Relaxed structures: AuLa on amorphous ZrO2

The learned potential PET-MAD made the oxide and the electrode by melting and quenching. DFT then relaxed the atoms toward forces of 0.1 eV/Å.

A periodic stack of oxide and electrode (Au23La22O84Zr42), relaxed in r2SCAN:
171
Lattice="10.5 0 0 0 10.5 0 0 0 26.2009" pbc="T T T"
Zr 3.719 10.231 0.118
Zr 7.642 1.536 0.174
Zr 3.465 3.077 0.586
O 6.662 10.148 0.585
O 7.157 3.468 0.821
O 5.555 6.262 0.937
Zr 9.474 6.541 0.878
O 4.462 8.499 0.869
O 9.523 2.343 1.289
O 1.928 10.139 1.292
O 4.369 1.387 1.508
O 1.617 2.518 1.489
O 7.715 7.898 1.5
O 1.886 7.103 1.576
O 10.065 10.051 1.837
O 3.483 4.544 1.962
Zr 3.808 6.832 1.99
O 8.496 5.296 2.218
Zr 7.986 9.693 2.231
O 7.485 1.281 2.305
Zr 0.496 1.36 2.677
Zr 1.181 8.586 2.719
Zr 8.167 3.35 2.784
O 9.989 7.361 2.763
Zr 5.499 1.177 3.279
O 3.234 8.447 3.286
O 6.166 9.753 3.331
O 6.251 3.072 3.601
O 9.745 2.422 3.896
O 4.328 6.009 3.922
Zr 3.012 4.288 3.969
Zr 8.478 6.503 3.992
O 1.071 10.441 4.051
O 8.633 9.369 4.196
O 3.885 0.697 4.512
O 1.602 5.48 4.459
O 8.046 4.603 4.585
O 1.816 2.691 4.763
O 1.148 8.26 4.915
O 6.899 7.354 5.012
Zr 3.03 9.35 5.086
O 6.545 1.097 5.282
Zr 6.772 9.598 5.297
O 4.294 3.547 5.395
O 9.58 6.925 5.61
Zr 6.622 3.361 5.697
Zr 5.046 6.692 5.693
Zr 10.109 9.473 5.657
O 4.949 8.856 5.881
Zr 10.477 2.813 5.969
Zr 1.116 6.496 6.149
Zr 3.261 1.919 6.176
O 3.114 7.259 6.276
O 10.239 0.758 6.543
O 8.399 2.841 6.563
O 6.125 5.173 6.65
O 8.212 9.38 6.746
O 0.416 4.612 6.832
O 2.643 10.432 6.786
La 8.116 7.101 7.599
La 8.074 1.033 8.004
Au 5.189 1.904 8.212
Au 0.601 7.995 8.355
La 3.945 8.749 8.351
La 1.178 0.557 8.604
La 5.2 4.854 8.849
La 0.524 4.335 9.147
Au 3.019 2.493 9.894
Au 7.063 9.076 9.893
Au 2.445 6.622 10.118
Au 8.18 5.311 10.321
Au 9.339 0.313 11.029
La 9.913 7.773 11.008
La 5.248 0.861 11.29
Au 3.299 8.886 11.621
Au 5.965 3.938 11.676
La 5.93 7.211 11.95
La 2.978 4.468 12.234
La 1.562 0.844 12.532
La 8.757 2.928 12.475
Au 8.615 6.633 13.627
Au 4.16 2.113 13.997
Au 0.682 3.434 14.074
La 8.664 9.724 14.113
La 1.041 6.633 14.382
Au 4.083 6.711 14.359
Au 6.831 1.548 14.68
La 4.293 9.69 14.705
La 6.271 4.636 14.838
Au 1.162 9.662 15.158
Au 6.557 7.715 15.311
Au 3.238 4.294 15.43
Au 0.332 4.723 16.634
La 1.603 1.815 16.92
Au 9.64 9.902 17.126
Au 6.697 9.994 17.101
La 8.656 2.22 17.24
La 5.198 2.247 17.514
La 8.778 6.962 17.451
Au 3.82 10.165 17.931
Au 7.122 4.621 18.049
Au 2.988 4.272 18.142
La 1.499 8.351 18.355
La 5.401 7.263 18.629
O 0.236 2.493 18.92
O 3.106 6.919 19.064
Zr 0.606 4.55 19.537
O 8.051 1.552 19.643
O 10.319 6.457 19.631
O 7.817 7.842 19.592
O 5.209 2.523 19.821
Zr 7.648 9.891 19.841
O 10.106 10.184 20.291
O 5.738 9.58 20.538
Zr 9.881 1.719 20.593
Zr 6.97 3.159 20.563
O 2.187 8.866 20.597
O 5.021 6.138 20.729
O 2.703 1.699 20.907
Zr 3.63 3.426 20.883
Zr 8.701 6.576 20.96
Zr 3.74 10.352 21.001
O 10.001 3.805 21.071
O 2.091 4.965 21.083
Zr 3.091 6.881 21.143
O 7.592 4.912 21.513
O 9.646 8.057 21.909
Zr 0.651 9.407 21.936
O 7.791 10.242 22.05
O 8.226 2.293 22.134
O 5.424 3.609 22.062
O 4.281 8.4 22.246
O 7.139 7.384 22.367
O 4.992 0.726 22.485
O 0.078 1.081 22.462
Zr 5.887 5.772 22.667
O 2.376 10.359 22.699
O 1.798 7.394 22.8
Zr 6.071 9.35 22.831
O 3.796 5.813 22.895
O 3.158 3.224 23.038
Zr 8.989 3.964 23.13
O 9.468 5.905 23.096
Zr 1.912 1.655 23.481
Zr 8.736 0.659 23.645
O 0.511 3.574 23.641
Zr 5.184 2.37 23.785
Zr 2.089 5.017 23.76
O 10.172 9.53 23.831
Zr 9.024 7.718 23.949
O 6.998 4.431 23.965
Zr 3.403 7.793 24.17
O 7.494 9.003 24.379
O 6.762 1.32 24.484
O 5.489 6.793 24.521
O 4.912 9.32 24.703
O 8.965 2.599 24.782
O 3.668 1.414 24.99
O 0.929 1.208 25.163
O 2.629 6.263 25.165
O 2.305 9.219 25.193
O 2.154 3.695 25.428
O 4.915 3.7 25.441
O 7.926 6.548 25.567
O 9.027 0.239 25.719
O 10.142 7.955 25.766
Zr 0.216 3.103 25.943
Zr 6.474 4.999 25.901
Zr 0.423 9.85 25.938
Zr 6.304 8.161 26.048
O 10.226 4.989 26.147

A periodic stack of oxide and electrode (Au23La22O84Zr42), relaxed in r2SCAN:
171
Lattice="10.5 0 0 0 10.5 0 0 0 26.0092" pbc="T T T"
O 0.304 0.455 0.157
Zr 7.518 2.694 0.259
Zr 1.508 5.39 0.271
Zr 1.732 1.922 0.437
O 5.674 1.577 0.584
O 5.945 4.259 0.703
O 4.817 6.94 0.75
O 8.191 0.706 0.989
O 2.179 7.28 1.163
O 6.772 8.881 1.182
Zr 4.347 3.406 1.527
O 2.114 3.759 1.498
O 3.381 1.275 1.644
O 9.464 8.847 1.553
O 7.918 6.362 1.666
Zr 5.326 10.287 1.652
O 8.569 3.22 1.944
O 0.339 5.644 2.035
Zr 9.824 0.389 2.102
O 0.91 1.56 2.435
Zr 0.568 7.763 2.481
O 3.736 9.293 2.549
O 3.786 5.11 2.737
Zr 8.989 4.916 2.795
Zr 3.993 7.127 2.773
Zr 7.632 8.057 2.91
O 5.444 2.651 2.984
O 5.942 6.934 3.296
O 0.916 9.624 3.318
Zr 2.529 0.535 3.439
O 6.383 9.811 3.409
Zr 1.768 4.618 3.481
O 9.504 7.148 3.702
O 1.952 6.912 3.774
O 8.897 10.296 3.968
O 2.786 2.742 4.09
O 10.421 4.075 4.056
O 7.89 5.109 4.644
O 4.277 0.547 4.696
Zr 4.829 2.602 4.819
O 4.157 7.109 5.059
O 7.471 7.932 5.089
O 6.878 1.877 5.325
Zr 5.999 6.236 5.314
Zr 6.984 10.305 5.256
O 1.753 0.476 5.483
O 2.148 4.991 5.463
Zr 10.25 10.306 5.49
O 9.829 1.88 5.707
O 5.414 4.335 5.758
Zr 9.142 6.733 5.799
Zr 8.394 3.281 5.85
Zr 2.318 6.983 5.944
O 0.264 8.105 6.101
La 1.426 2.929 6.284
O 9.721 4.892 6.554
O 8.539 10.067 6.645
Zr 3.656 0.089 6.698
O 3.803 2.216 6.72
O 5.666 10.015 6.833
O 2.886 8.697 7.044
Au 7.094 6.58 7.951
La 4.886 3.745 8.135
Au 7.746 2.777 8.625
La 0.838 9.04 8.611
Au 2.352 5.647 8.703
La 7.193 10.148 8.717
La 9.993 4.815 8.868
La 4.384 7.719 8.908
Au 0.626 1.676 8.998
Au 3.354 0.367 9.529
Au 8.928 7.574 9.861
Au 5.764 1.932 10.656
La 6.958 5.12 10.834
La 2.405 2.951 11.175
Au 4.11 5.489 11.319
La 9.145 1.658 11.445
Au 6.031 8.039 11.435
La 1.446 6.908 11.464
Au 0.804 9.944 11.751
Au 10.059 4.677 11.924
La 3.779 10.036 12.506
Au 6.742 10.449 12.74
La 8.745 8.162 12.817
La 5.671 2.75 13.641
Au 7.95 4.976 13.726
Au 3.074 4.611 13.888
La 5.246 6.686 14.178
Au 8.399 1.516 14.518
La 0.402 3.395 14.498
Au 2.982 1.709 14.677
La 0.636 10.23 14.978
La 1.105 6.752 15.114
Au 8.416 7.272 15.646
Au 3.358 8.792 15.599
La 6.53 9.897 16.095
La 7.392 4.164 16.653
Au 4.34 4.745 16.663
Au 5.148 1.936 16.855
Au 9.983 1.897 16.949
Au 0.016 4.803 17.151
Au 5.922 7.239 17.276
La 2.312 2.853 18.199
La 2.928 7.017 18.35
La 9.346 7.207 18.475
O 6.948 3.543 19.061
O 7.087 10.213 19.08
Zr 5.087 4.599 19.526
Zr 6.24 1.515 19.578
O 0.891 7.137 19.608
O 2.59 4.896 19.755
Zr 5.644 8.718 19.814
O 2.177 1.362 19.921
O 4.825 6.537 19.986
O 7.68 8.008 19.987
O 0.06 10.113 20.085
O 4.49 2.774 20.156
O 4.902 0.148 20.306
O 0.071 3.424 20.288
O 8.725 1.51 20.406
O 9.196 5.615 20.439
O 3.364 8.443 20.492
Zr 8.418 3.629 20.554
Zr 8.617 9.853 20.598
Zr 0.897 5.31 20.744
Zr 0.465 1.535 21.021
Zr 1.305 8.793 21.081
O 6.746 5.021 21.223
Zr 3.553 1.268 21.546
O 6.681 2.367 21.576
O 9.629 8.105 21.638
Zr 7.896 6.732 21.706
Zr 3.919 6.969 21.911
O 5.981 7.837 21.851
O 1.805 7.001 22.091
O 7.4 10.111 22.144
O 1.955 10.468 22.131
O 1.841 2.526 22.253
O 3.933 4.982 22.338
O 8.712 3.468 22.561
O 9.934 0.766 22.721
Zr 5.789 3.973 22.831
O 0.8 4.867 22.796
O 4.697 0.178 23.053
Zr 7.968 1.497 23.117
O 4.165 2.623 23.073
O 8.925 6.125 23.256
Zr 0.158 7.374 23.541
Zr 5.991 9.163 23.504
Zr 2.544 3.898 23.606
O 4.286 7.916 23.655
Zr 0.865 10.281 24.033
O 6.107 5.456 24.053
Zr 9.623 4.299 24.235
O 6.41 2.582 24.255
O 9.681 8.96 24.443
O 7.12 0.113 24.575
O 1.709 8.503 24.696
O 2.498 0.894 24.8
Zr 4.594 1.323 24.79
O 8.954 2.32 24.824
O 7.071 7.939 24.801
O 2.852 5.789 24.875
O 0.985 3.567 25.135
O 0.006 6.063 25.231
O 3.576 3.033 25.526
Zr 3.46 7.912 25.495
O 8.189 4.639 25.592
O 4.596 9.729 25.703
Zr 8.234 9.396 25.79
Zr 6.637 6.05 25.926

A periodic stack of oxide and electrode (Au23La22O84Zr42), relaxed in r2SCAN:
171
Lattice="10.5 0 0 0 10.5 0 0 0 26.9106" pbc="T T T"
O 4.711 2.481 0.059
Zr 7.137 5.763 0.526
Zr 3.652 7.418 0.473
Zr 8.901 9.171 0.537
O 2.697 0.44 0.589
Zr 10.01 4.032 0.593
O 4.951 9.043 0.638
O 8.784 2.235 0.692
O 1.272 2.737 0.788
O 5.198 6.253 1.003
Zr 6.68 2.257 1.11
O 1.924 8.305 1.109
O 0.082 0.017 1.222
O 7.36 7.839 1.32
O 0.956 5.121 1.447
O 6.355 4.137 1.669
O 9.884 7.841 1.658
O 5.429 0.81 1.797
O 8.746 5.302 1.807
O 3.433 4.056 1.964
O 8.007 10.238 1.98
Zr 1.966 10.024 2.285
Zr 1.092 6.807 2.449
Zr 6.07 9.458 2.404
Zr 9.541 1.3 2.604
O 3.353 6.939 2.616
O 10.011 3.278 2.753
Zr 4.853 5.335 2.811
O 7.588 2.089 3.106
Zr 1.722 3.414 3.092
Zr 8.303 7.157 3.123
O 1.146 1.141 3.341
O 3.81 9.748 3.335
Zr 7.799 4.176 3.427
O 6.175 7.922 3.77
O 1.453 8.621 3.838
O 10.226 6.683 3.904
O 1.827 5.249 3.995
O 3.428 2.533 4.139
O 5.828 4.029 4.057
O 6.246 0.003 4.344
O 9.396 0.878 4.62
Zr 3.494 7.752 4.576
O 8.038 5.788 4.673
Zr 4.219 0.864 4.754
O 8.607 8.519 4.769
O 4.395 5.945 4.85
O 0.937 3.203 5.112
Zr 7.499 1.416 5.329
O 8.055 3.393 5.435
Zr 0.026 8.038 5.402
Zr 0.698 1.247 5.664
Zr 6.72 8.682 5.726
Zr 4.894 4.04 5.826
O 2.625 0.494 5.94
O 5.48 2.02 5.928
O 4.574 8.835 5.949
Zr 1.362 5.013 6.024
O 2.049 7.305 5.993
Zr 8.211 5.115 6.574
O 10.158 6.335 6.634
O 0.267 9.768 6.598
O 7.482 10.336 6.703
O 3.103 4.289 6.812
O 7.246 7.204 6.997
O 6.213 4.73 7.137
La 2.667 9.22 7.625
Au 10.303 3.075 7.809
La 9.143 0.005 8.338
La 5.989 6.464 8.856
La 2.798 3.656 9.106
La 10.427 6.481 9.216
Au 2.972 6.746 9.606
Au 2.951 0.719 9.948
Au 5.077 9.21 9.867
La 8.782 3.613 10.446
Au 0.478 9.31 10.446
Au 5.513 4.213 11.064
Au 7.96 6.267 11.24
Au 8.833 0.857 11.399
La 5.639 1.275 11.435
Au 1.437 5.072 11.499
La 3.111 8.603 11.992
La 1.319 1.974 12.149
Au 5.315 6.674 12.505
La 7.562 8.882 12.508
Au 0.24 9.983 13.273
La 10.431 7.032 13.362
Au 10.171 4.03 13.665
Au 3.952 2.179 13.811
La 3.075 4.979 14.168
La 7.263 5.02 14.153
Au 5.948 0.255 14.461
La 8.811 1.545 14.722
La 5.254 7.909 15.372
La 2.66 10.379 15.394
Au 8.406 7.716 15.518
Au 1.998 7.429 15.757
Au 10.293 9.749 16.087
Au 5.57 5.227 16.735
La 5.255 2.259 16.806
La 10.491 5.028 16.943
Au 8.022 3.292 17.084
Au 2.899 4.23 17.196
Au 5.258 9.958 17.957
Au 10.187 7.898 18.197
Au 1.927 9.604 18.291
La 8.289 0.103 18.376
La 1.206 2.061 18.48
La 7.528 6.617 18.508
La 3.406 6.989 18.498
O 0.207 3.993 19.432
O 10.058 0.923 19.629
O 3.038 1.972 20.165
O 7.795 4.925 20.159
O 4.475 8.545 20.389
Zr 3.552 10.489 20.401
O 4.513 5.637 20.493
O 2.109 6.964 20.542
O 6.803 7.264 20.749
O 7.719 0.04 20.903
Zr 3.707 3.713 20.875
Zr 9.553 4.352 20.947
Zr 0.348 7.829 20.87
O 8.51 2.539 21.293
Zr 6.314 9.114 21.406
O 5.64 3.399 21.458
O 5.261 0.485 21.599
Zr 9.754 0.786 21.564
Zr 6.435 5.447 21.553
O 9.944 6.281 21.68
Zr 3.745 7.17 21.723
O 2.607 9.709 21.983
Zr 6.824 1.766 22.053
O 10.069 9.323 22.14
O 0.809 1.654 22.413
O 2.617 4.073 22.484
O 4.891 8.485 22.922
O 10.034 3.997 22.953
O 4.859 5.836 23.119
O 7.59 5.263 23.231
O 7.329 8.672 23.202
O 2.383 7.347 23.255
O 8.465 0.79 23.43
Zr 1.219 3.097 23.693
O 6.747 2.604 23.906
Zr 2.984 9.271 23.916
Zr 9.081 9.271 24.083
Zr 9.682 5.664 24.165
O 10.013 7.582 24.377
Zr 3.042 5.84 24.532
Zr 6.115 4.482 24.589
O 1.15 5.072 24.616
Zr 5.976 8.259 24.757
O 4.689 10.064 24.926
O 1.588 10.127 24.985
O 4.181 4.208 25.053
Zr 8.201 1.85 25.284
O 2.272 2.311 25.32
O 3.863 7.683 25.302
O 10.18 2.605 25.411
O 6.366 6.365 25.508
O 7.725 8.766 25.703
O 9.509 0.036 25.773
O 9.169 5.351 26.103
O 7.126 3.735 26.187
Zr 0.902 1.009 26.306
O 6.766 0.934 26.356
O 2.844 5.695 26.585
Zr 4.604 0.467 26.739
Zr 3.084 3.615 26.876
